Relaxed crystal structures

In4As3Te (I-42m), relaxed in r2SCAN+rVV10:
{"group": "I-42m", "cell": {"a": 6.283, "c": 12.612}, "sites": [["In", "8i", 0.2315, 0.2315, 0.1336], ["As", "2a", 0, 0, 0], ["As", "4d", 0, 0.5, 0.25], ["Te", "2b", 0, 0, 0.5]]}

Sc4As3Te (Pm-3m), relaxed in r2SCAN+rVV10:
{"group": "Pm-3m", "cell": {"a": 5.56}, "sites": [["Sc", "1b", 0.5, 0.5, 0.5], ["Sc", "3d", 0.5, 0, 0], ["As", "3c", 0, 0.5, 0.5], ["Te", "1a", 0, 0, 0]]}

Lu4SbAs3 (Pm-3m), relaxed in r2SCAN+rVV10:
{"group": "Pm-3m", "cell": {"a": 5.776}, "sites": [["Lu", "1b", 0.5, 0.5, 0.5], ["Lu", "3d", 0.5, 0, 0], ["As", "3c", 0, 0.5, 0.5], ["Sb", "1a", 0, 0, 0]]}

Ta4SbAs3 (Pmm2), relaxed in r2SCAN+rVV10:
{"group": "Pmm2", "cell": {"a": 3.489, "b": 3.493, "c": 11.904}, "sites": [["Ta", "1a", 0, 0, 0], ["Ta", "1b", 0, 0.5, 0.2395], ["Ta", "1d", 0.5, 0.5, 0.4807], ["Ta", "1c", 0.5, 0, 0.7196], ["As", "1c", 0.5, 0, 0.1607], ["As", "1a", 0, 0, 0.4022], ["As", "1b", 0, 0.5, 0.6444], ["Sb", "1d", 0.5, 0.5, 0.9003]]}

Sc4SbAs3H (Pmm2), no spin, relaxed in r2SCAN+rVV10:
{"group": "Pmm2", "cell": {"a": 3.624, "b": 3.602, "c": 13.608}, "sites": [["Sc", "1a", 0, 0, 0], ["Sc", "1b", 0, 0.5, 0.2102], ["Sc", "1d", 0.5, 0.5, 0.4495], ["Sc", "1c", 0.5, 0, 0.6867], ["As", "1c", 0.5, 0, 0.1444], ["As", "1a", 0, 0, 0.3731], ["As", "1b", 0, 0.5, 0.6104], ["Sb", "1d", 0.5, 0.5, 0.8659], ["H", "1b", 0, 0.5, 0.0607]]}

Sc4SbAs3 (Pmm2), no spin, relaxed in r2SCAN+rVV10:
{"group": "Pmm2", "cell": {"a": 3.569, "b": 3.681, "c": 13.374}, "sites": [["Sc", "1a", 0, 0, 0], ["Sc", "1b", 0, 0.5, 0.2366], ["Sc", "1d", 0.5, 0.5, 0.476], ["Sc", "1c", 0.5, 0, 0.715], ["As", "1c", 0.5, 0, 0.1533], ["As", "1a", 0, 0, 0.3942], ["As", "1b", 0, 0.5, 0.6359], ["Sb", "1d", 0.5, 0.5, 0.8885]]}

Y4SbAs3 (Pm-3m), relaxed in r2SCAN+rVV10:
{"group": "Pm-3m", "cell": {"a": 5.91}, "sites": [["Y", "1b", 0.5, 0.5, 0.5], ["Y", "3d", 0.5, 0, 0], ["As", "3c", 0, 0.5, 0.5], ["Sb", "1a", 0, 0, 0]]}

Ni4GeAs3 (P63/mmc), relaxed in r2SCAN+rVV10:
{"group": "P6_3/mmc", "cell": {"a": 7.151, "c": 4.987}, "sites": [["Ni", "2a", 0, 0, 0], ["Ni", "6g", 0.5, 0, 0], ["As", "6h", 0.168, 0.336, 0.25], ["Ge", "2d", "1/3", "2/3", 0.75]]}

Ni4GeAs3 (P63/mmc), relaxed in r2SCAN:
{"group": "P6_3/mmc", "cell": {"a": 7.177, "c": 5.007}, "sites": [["Ni", "2a", 0, 0, 0], ["Ni", "6g", 0.5, 0, 0], ["As", "6h", 0.168, 0.336, 0.25], ["Ge", "2d", "1/3", "2/3", 0.75]]}

Ir4GeAs3 (Pm), relaxed in r2SCAN:
{"group": "Pm", "cell": {"a": 5.555, "b": 3.753, "c": 6.087, "beta": 90.23}, "sites": [["Ir", "1a", 0.003, 0, 0.2], ["Ir", "1b", 0.5238, 0.5, 0.6961], ["Ir", "1b", 0.0227, 0.5, 0.801], ["Ir", "1a", 0.5044, 0, 0.2988], ["Ge", "1a", 0.2085, 0, 0.5949], ["As", "1b", 0.3206, 0.5, 0.0921], ["As", "1b", 0.8311, 0.5, 0.4146], ["As", "1a", 0.7024, 0, 0.9091]]}

Rh4SbAs3 (Pm), relaxed in r2SCAN+rVV10:
{"group": "Pm", "cell": {"a": 5.738, "b": 3.656, "c": 6.198, "beta": 90.05}, "sites": [["Rh", "1a", 0.003, 0, 0.2], ["Rh", "1b", 0.5197, 0.5, 0.6999], ["Rh", "1b", -0.0011, 0.5, 0.8295], ["Rh", "1a", 0.5137, 0, 0.2969], ["Sb", "1a", 0.1974, 0, 0.5937], ["As", "1b", 0.3052, 0.5, 0.0926], ["As", "1b", 0.8027, 0.5, 0.4126], ["As", "1a", 0.6992, 0, 0.9217]]}

Lu4SbAs3H (Cm), no spin, relaxed in r2SCAN+rVV10:
{"group": "Cm", "cell": {"a": 8.136, "b": 8.224, "c": 5.787, "beta": 90.9}, "sites": [["Lu", "2a", 0, 0, 0], ["Lu", "2a", 0.4959, 0, 0.0065], ["Lu", "4b", 0.2432, 0.2416, 0.5125], ["Sb", "2a", 0.5013, 0, 0.5059], ["As", "2a", 0.9737, 0, 0.4876], ["As", "4b", 0.2466, 0.2509, 0.0101], ["H", "2a", 0.1469, 0, 0.6593]]}

Ru4SbAs3 (Pm), relaxed in r2SCAN:
{"group": "Pm", "cell": {"a": 5.819, "b": 3.391, "c": 6.529, "beta": 89.33}, "sites": [["Ru", "1a", 0.003, 0, 0.2], ["Ru", "1b", 0.5318, 0.5, 0.6933], ["Ru", "1b", 1.0146, 0.5, 0.8142], ["Ru", "1a", 0.5108, 0, 0.2666], ["Sb", "1a", 0.2066, 0, 0.5628], ["As", "1b", 0.3132, 0.5, 0.0639], ["As", "1b", 0.8076, 0.5, 0.4132], ["As", "1a", 0.7112, 0, 0.9206]]}

Er4SbAs3 (Pm-3m), relaxed in r2SCAN+rVV10:
{"group": "Pm-3m", "cell": {"a": 5.832}, "sites": [["Er", "1b", 0.5, 0.5, 0.5], ["Er", "3d", 0.5, 0, 0], ["As", "3c", 0, 0.5, 0.5], ["Sb", "1a", 0, 0, 0]]}

Lu4SbAs3 (R-3m), relaxed in r2SCAN+rVV10:
{"group": "R-3m", "cell": {"a": 4.059, "c": 40.194}, "sites": [["Lu", "6c", 0, 0, 0.3798], ["Lu", "6c", 0, 0, 0.1266], ["As", "6c", 0, 0, 0.2474], ["As", "3b", 0, 0, 0.5], ["Sb", "3a", 0, 0, 0]]}
